Relaxed structures: Mg3Sr on amorphous SiO2

The learned potential PET-MAD made the oxide and the electrode by melting and quenching. DFT then relaxed the atoms toward forces of 0.1 eV/Å.

A periodic stack of oxide and electrode (Mg29O68Si34Sr10), relaxed in r2SCAN:
141
Lattice="10.5 0 0 0 10.5 0 0 0 26.8515" pbc="T T T"
O 6.54 7.161 0.056
O 1.917 6.899 0.262
O 4.982 4.993 0.44
Si 3.047 8.006 0.6
Si 4.722 3.432 0.774
O 8.892 3.441 0.834
O 6.205 2.777 0.872
Si 10.293 4.249 1.043
Si 5.566 6.359 1.082
O 1.077 3.313 1.356
O 4.297 7.322 1.365
O 7.406 9.256 1.373
Si 7.636 2.798 1.648
O 2.538 9.172 1.583
O 8.005 1.273 1.957
O 3.748 3.26 2.063
O 2.111 1.134 2.292
Si 2.222 2.744 2.349
O 10.053 5.284 2.272
O 6.399 6.022 2.43
Si 7.962 10.266 2.487
O 9.476 9.82 2.812
Si 2.446 10.158 2.842
O 7.419 3.631 3.017
Si 6.957 5.062 3.621
O 10.175 7.463 3.738
O 1.903 3.258 3.833
Si 9.886 5.88 3.758
O 1.335 9.539 3.849
O 7.084 10.175 3.844
O 3.784 10.275 3.759
Si 10.316 9.037 3.93
O 8.33 5.715 4.27
O 5.813 4.797 4.71
O 0.468 5.238 4.767
O 10.444 1.475 4.891
Si 1.776 4.32 5.051
O 3.159 5.105 5.198
Si 3.898 0.131 5.34
O 9.732 9.423 5.431
Si 6.75 10.43 5.405
O 5.38 0.83 5.543
O 4.897 7.028 5.64
O 2.615 1.04 5.777
Si 4.682 5.418 5.756
Si 9.62 0.49 5.938
Si 1.172 1.76 5.993
O 8.02 0.766 6.085
O 6.505 9.025 6.17
O 1.409 3.317 6.297
O 3.843 9.327 6.292
Si 5.056 8.21 6.822
O 0.292 0.813 7.098
O 4.928 4.782 7.191
Sr 8.345 7.429 7.22
Sr 6.218 2.924 8.047
Sr 1.907 9.533 8.12
Mg 0.882 5.958 8.937
Sr 4.62 6.159 9.269
Mg 9.839 3.064 9.98
Mg 7.945 5.495 10.112
Mg 4.464 0.476 10.272
Mg 2.506 3.062 10.365
Mg 9.695 8.217 10.457
Mg 2.22 7.896 11.058
Mg 1.312 0.232 11.641
Mg 5.449 3.545 11.688
Mg 10.485 5.615 11.843
Sr 8.066 0.527 12.037
Mg 2.782 5.364 12.695
Mg 0.671 2.883 12.97
Mg 8.207 3.985 13.043
Mg 3.61 1.7 13.071
Mg 8.1 7.087 13.467
Mg 0.778 8.181 13.608
Sr 4.486 8.873 13.732
Mg 5.422 5.316 14.204
Mg 6.165 2.395 14.686
Mg 0.137 5.216 14.795
Mg 1.375 0.587 14.88
Mg 2.839 3.644 15.036
Mg 9.207 2.14 15.219
Mg 2.854 6.485 15.773
Mg 7.88 4.866 16.185
Mg 4.012 1.42 16.665
Mg 5.865 7.284 16.689
Sr 9.386 8.696 16.689
Mg 4.859 4.341 17.282
Mg 7.396 2.273 17.71
Sr 0.771 3.094 17.775
Mg 6.174 10.06 18.007
Sr 2.708 9.079 18.32
O 0.412 8.607 18.663
O 8.982 6.896 19.36
Si 10.121 8.02 19.89
Sr 4.761 2.06 20.109
O 10.116 4.417 20.123
O 0.667 2.064 20.156
Si 9.497 5.868 20.527
O 9.452 9.146 20.834
Si 1.633 0.798 20.89
O 0.241 6.874 20.946
Si 10.332 3.106 21.075
O 8.883 2.598 21.495
O 8.355 5.653 21.643
O 2.683 1.95 21.754
O 0.496 0.372 22.115
O 6.37 2.313 22.071
Si 9.69 9.915 22.222
O 0.641 3.452 22.444
O 8.293 0.236 22.462
Si 7.919 1.772 22.452
O 3.352 7.106 22.531
O 6.173 7.056 22.455
O 3.032 4.467 22.731
Si 2.174 3.083 22.815
Si 7.402 6.068 22.869
Si 4.812 7.369 23.272
O 6.691 4.727 23.418
Si 6.387 3.172 23.529
O 9.771 8.926 23.496
Si 3.053 5.847 23.582
O 4.939 8.851 23.885
O 7.756 2.385 23.979
O 8.295 6.767 24.015
O 2.397 2.52 24.321
O 5.025 2.88 24.279
O 4.471 6.174 24.379
O 1.817 5.864 24.615
Si 9.168 7.979 24.647
O 3.985 0.533 24.956
Si 3.801 2.121 25.015
Si 4.545 9.568 25.28
O 10.417 7.421 25.486
O 8.238 8.788 25.699
Si 0.969 6.304 25.934
O 3.431 8.678 26.031
O 5.843 9.672 26.226
O 3.84 2.672 26.512
O 0.153 5.048 26.539
Si 7.03 8.709 26.759

A periodic stack of oxide and electrode (Mg29O68Si34Sr10), relaxed in r2SCAN:
141
Lattice="10.5 0 0 0 10.5 0 0 0 27.4905" pbc="T T T"
O 4.888 1.628 0.164
Si 9.28 7.588 1.08
O 7.838 8.324 1.18
Si 6.415 9.074 1.239
O 2.899 0.515 1.338
Si 5.584 1.56 1.618
O 6.415 0.16 1.709
O 10.276 8.654 1.75
O 9.573 6.192 1.885
O 6.23 3.052 1.964
O 5.602 8.162 2.281
O 0.659 0.441 2.389
O 1.636 5.958 2.717
Si 2.185 0.863 2.758
O 4.474 1.818 2.864
Si 10.259 9.743 2.904
O 3.974 4.525 3.028
Si 5.082 3.345 3.141
Si 0.059 5.732 3.12
O 1.82 2.322 3.41
O 8.812 10.327 3.4
O 10.434 4.161 3.512
Si 2.958 5.688 3.636
O 3.831 7.047 3.734
Si 5.321 7.637 3.746
O 2.809 10.394 3.934
O 0.443 9.121 4.234
Si 0.582 2.914 4.32
O 6.341 6.525 4.403
O 10.071 6.586 4.406
O 5.865 3.45 4.542
O 9.772 1.957 4.638
O 5.496 8.913 4.742
Si 8.735 0.709 4.772
O 7.178 1.023 5.106
O 2.386 5.396 5.106
Si 3.072 10.379 5.523
O 4.34 0.919 5.722
O 1.292 3.184 5.773
Si 0.255 9.458 5.787
Si 6.775 6.438 5.977
Si 9.85 6.628 6.018
O 9.36 10.282 5.994
Si 5.532 3.726 6.1
Si 5.931 0.988 6.167
O 8.246 7.047 6.248
O 3.968 3.834 6.27
Si 5.23 8.835 6.348
O 1.563 10.368 6.252
Si 2.377 4.378 6.434
O 3.614 9.053 6.392
O 6.498 4.952 6.551
O 0.159 8.026 6.573
O 10.145 5.308 6.776
O 5.818 7.437 6.875
O 6.044 2.408 6.977
O 6.108 10.071 6.995
Sr 10.329 3.368 8.019
Sr 2.021 8.591 8.623
Sr 7.808 8.743 8.716
Mg 2.677 4.879 9.152
Sr 6.028 2.893 9.768
Mg 4.894 6.75 10.171
Mg 0.207 6.214 10.377
Mg 8.917 1.002 10.649
Mg 4.705 9.734 10.676
Mg 10.041 3.599 11.665
Mg 7.751 6.5 11.662
Mg 10.052 8.807 11.812
Sr 1.83 0.952 12.118
Mg 2.405 7.952 12.331
Mg 7.264 9.546 12.321
Sr 3.453 4.481 12.492
Mg 5.324 1.3 12.922
Mg 0.047 6.141 13.343
Mg 5.279 7.509 13.364
Mg 9.312 0.739 13.949
Sr 7.435 3.929 14.258
Mg 0.71 3.436 14.496
Mg 8.159 7.687 14.633
Mg 0.63 8.823 14.707
Mg 3.526 9.61 14.773
Mg 2.707 6.543 15.16
Mg 6.548 10.421 15.302
Mg 4.057 2.302 15.445
Mg 1.363 0.9 16.195
Mg 10.287 5.962 16.265
Mg 5.458 7.681 16.53
Mg 9.569 2.87 17.061
Mg 1.947 3.841 17.312
Mg 4.673 4.843 17.426
Mg 6.675 2.482 17.469
Mg 7.633 5.587 17.532
Sr 8.961 9.586 17.783
Sr 2.126 7.217 18.566
Sr 5.434 10.129 19.167
O 7.637 9.686 19.953
Si 0.258 9.046 20.328
O 0.281 0.147 20.816
O 1.837 8.567 20.915
O 7.062 7.375 20.991
Si 7.976 8.755 21.204
O 4.461 8.086 21.44
O 9.568 8.416 21.357
O 2.711 6.201 21.464
O 5.213 5.509 21.614
Si 5.732 7.041 21.819
Si 2.872 7.787 21.853
O 0.873 2.349 22.041
O 3.16 3.705 22.129
Si 3.75 5.193 22.245
Si 0.411 0.808 22.254
O 7.432 9.328 22.665
Si 1.797 3.315 22.931
O 1.408 0.003 23.327
O 9.642 0.635 23.321
O 0.991 4.667 23.371
O 6.041 7.272 23.398
O 2.651 7.928 23.451
O 3.832 5.646 23.816
Si 6.83 8.575 23.966
O 2.221 2.567 24.302
Si 0.182 10.482 24.44
Si 3.127 6.88 24.617
O 9.927 6.263 24.777
O 5.746 9.486 24.778
Si 0.686 5.236 24.872
O 7.97 8.059 24.996
O 10.374 9.014 25.044
O 1.898 6.186 25.41
Si 9.48 7.695 25.428
O 0.411 1.107 25.606
Si 1.358 2.44 25.668
O 4.009 7.71 25.685
O 0.569 3.882 25.817
Si 4.742 9.125 26.007
O 3.619 10.277 26.314
O 2.414 2.16 26.857
O 9.599 7.418 27.013
O 5.662 8.969 27.321
Si 3.414 1.002 27.37
